Relaxed structures from a DFT study of interstitial Sc in ScSi (Cmcm)

They can include metastable forms and reference structures, such as a clean host or a free molecule. Learned potentials proposed many of the starting structures, and made any amorphous part.

A periodic cell (48 Sc and 48 Si atoms), relaxed in r2SCAN:
96
Lattice="-7.9832 9.8915 0 7.9832 9.8915 0 7.9832 0 -10.9901" pbc="T T T"
Sc 7.983 1.375 -10.074
Si 3.992 4.148 -10.074
Si 7.983 4.148 -10.074
Sc 5.987 6.321 -10.074
Sc 9.979 6.321 -10.074
Si 1.996 9.094 -10.074
Si 5.987 9.094 -10.074
Si 9.979 9.094 -10.074
Si 13.971 9.094 -10.074
Sc 3.992 11.266 -10.074
Sc 7.983 11.266 -10.074
Sc 11.975 11.266 -10.074
Si 3.992 14.039 -10.074
Si 7.983 14.039 -10.074
Sc 5.987 16.212 -10.074
Sc 9.979 16.212 -10.074
Si 5.987 0.798 -8.243
Sc 5.987 3.571 -8.243
Si 3.992 5.743 -8.243
Si 7.983 5.743 -8.243
Sc 0 8.517 -8.243
Sc 3.992 8.517 -8.243
Sc 7.983 8.517 -8.243
Sc 11.975 8.517 -8.243
Si 1.996 10.689 -8.243
Si 5.987 10.689 -8.243
Si 9.979 10.689 -8.243
Sc 1.996 13.462 -8.243
Sc 5.987 13.462 -8.243
Sc 9.979 13.462 -8.243
Si 3.992 15.635 -8.243
Si 7.983 15.635 -8.243
Sc 3.992 1.375 -6.411
Si 3.992 4.148 -6.411
Si 7.983 4.148 -6.411
Sc 1.996 6.321 -6.411
Sc 5.987 6.321 -6.411
Si -1.996 9.094 -6.411
Si 1.996 9.094 -6.411
Si 5.987 9.094 -6.411
Si 9.979 9.094 -6.411
Sc 0 11.266 -6.411
Sc 3.992 11.266 -6.411
Sc 7.983 11.266 -6.411
Si 3.992 14.04 -6.411
Si 7.983 14.039 -6.411
Sc 1.996 16.212 -6.411
Sc 5.987 16.212 -6.411
Sc 1.996 3.571 -4.579
Sc 5.987 3.571 -4.579
Si 0 5.743 -4.579
Si 3.992 5.743 -4.579
Sc 0 8.517 -4.579
Sc 3.992 8.517 -4.579
Sc 7.983 8.517 -4.579
Si -1.996 10.689 -4.579
Si 1.996 10.689 -4.579
Si 5.987 10.689 -4.579
Si 9.979 10.689 -4.579
Sc 1.996 13.462 -4.579
Sc 5.987 13.462 -4.579
Si 0 15.635 -4.579
Si 3.992 15.635 -4.579
Sc 3.992 18.408 -4.579
Si 0 4.148 -2.748
Si 3.992 4.148 -2.748
Sc -1.996 6.321 -2.748
Sc 1.996 6.321 -2.748
Sc 5.987 6.321 -2.748
Si -1.996 9.094 -2.748
Si 1.996 9.094 -2.748
Si 5.987 9.094 -2.748
Sc -3.992 11.266 -2.748
Sc 0 11.266 -2.748
Sc 3.992 11.266 -2.748
Sc 7.983 11.266 -2.748
Si 0 14.039 -2.748
Si 3.992 14.04 -2.748
Sc 1.996 16.212 -2.748
Si 1.996 18.985 -2.748
Sc -1.996 3.571 -0.916
Sc 1.996 3.571 -0.916
Si 0 5.743 -0.916
Si 3.992 5.743 -0.916
Sc -3.992 8.517 -0.916
Sc 0 8.517 -0.916
Sc 3.992 8.517 -0.916
Si -5.987 10.689 -0.916
Si -1.996 10.689 -0.916
Si 1.996 10.689 -0.916
Si 5.987 10.689 -0.916
Sc -1.996 13.462 -0.916
Sc 1.996 13.462 -0.916
Si 0 15.635 -0.916
Si 3.992 15.635 -0.916
Sc 0 18.408 -0.916

A periodic cell (49 Sc and 48 Si atoms), relaxed in r2SCAN:
97
Lattice="-7.9832 9.8915 0 7.9832 9.8915 0 7.9832 0 -10.9901" pbc="T T T"
Sc 5.988 16.114 -10.425
Sc 8.003 1.394 -10.084
Si 3.984 4.158 -10.064
Si 7.991 4.158 -10.064
Sc 5.988 6.325 -10.075
Sc 9.978 6.335 -10.091
Si 2.047 9.117 -10.104
Si 5.988 9.102 -10.073
Si 9.928 9.117 -10.104
Si 13.971 9.125 -10.129
Sc 4.01 11.273 -10.095
Sc 7.965 11.273 -10.096
Sc 11.956 11.285 -10.084
Si 3.995 14.026 -10.112
Si 7.98 14.026 -10.112
Sc 9.98 16.226 -10.091
Si 5.988 0.754 -8.244
Sc 5.988 3.571 -8.244
Si 3.988 5.758 -8.244
Si 7.987 5.758 -8.244
Sc 3.996 8.534 -8.244
Sc 7.979 8.534 -8.244
Sc 0.207 8.659 -8.244
Sc 11.768 8.659 -8.244
Si 2.047 10.738 -8.244
Si 5.988 10.726 -8.244
Si 9.929 10.738 -8.244
Sc 2.024 13.492 -8.244
Sc 5.988 13.528 -8.244
Sc 9.951 13.492 -8.244
Si 3.97 15.605 -8.244
Si 8.005 15.605 -8.244
Sc 5.988 17.21 -8.245
Sc 3.972 1.393 -6.404
Si 3.984 4.158 -6.425
Si 7.991 4.158 -6.425
Sc 1.997 6.335 -6.398
Sc 5.988 6.325 -6.414
Si -1.996 9.125 -6.36
Si 2.047 9.117 -6.385
Si 5.988 9.102 -6.416
Si 9.928 9.117 -6.385
Sc 0.02 11.285 -6.404
Sc 4.01 11.274 -6.393
Sc 7.965 11.273 -6.393
Si 3.995 14.027 -6.377
Si 7.98 14.026 -6.377
Sc 1.995 16.226 -6.398
Sc 5.988 16.114 -6.064
Sc 1.998 3.556 -4.584
Sc 5.988 3.573 -4.606
Si 3.988 5.736 -4.586
Sc 0.021 8.511 -4.578
Sc 4.006 8.508 -4.567
Sc 7.969 8.508 -4.567
Si -1.996 10.72 -4.565
Si 2.011 10.691 -4.566
Si 5.988 10.662 -4.563
Si 9.964 10.691 -4.566
Sc 1.994 13.447 -4.584
Si 0.004 15.628 -4.586
Sc 3.971 18.402 -4.578
Si 0.054 5.707 -4.514
Sc 5.988 13.428 -4.533
Si 3.938 15.598 -4.514
Si 3.98 4.115 -2.784
Sc 5.988 6.297 -2.761
Si -1.996 9.08 -2.764
Sc -3.993 11.25 -2.762
Sc 0.002 11.25 -2.762
Si 0.011 14.006 -2.784
Si 0.012 4.115 -2.715
Sc -1.996 6.297 -2.737
Sc 1.996 6.316 -2.749
Si 1.996 9.087 -2.749
Si 5.988 9.08 -2.734
Sc 3.99 11.25 -2.737
Sc 7.985 11.25 -2.737
Si 3.98 14.006 -2.715
Sc 1.996 16.207 -2.749
Si 1.996 18.978 -2.749
Si 3.938 5.707 -0.984
Sc -1.996 13.428 -0.965
Si 0.054 15.598 -0.984
Sc -1.996 3.573 -0.893
Sc 1.994 3.556 -0.914
Si 0.004 5.736 -0.912
Sc -3.977 8.508 -0.931
Sc -0.014 8.508 -0.931
Sc 3.971 8.511 -0.921
Si -5.972 10.691 -0.933
Si -1.996 10.662 -0.935
Si 1.981 10.691 -0.933
Si 5.988 10.72 -0.933
Sc 1.998 13.447 -0.914
Si 3.988 15.628 -0.912
Sc 0.021 18.402 -0.921
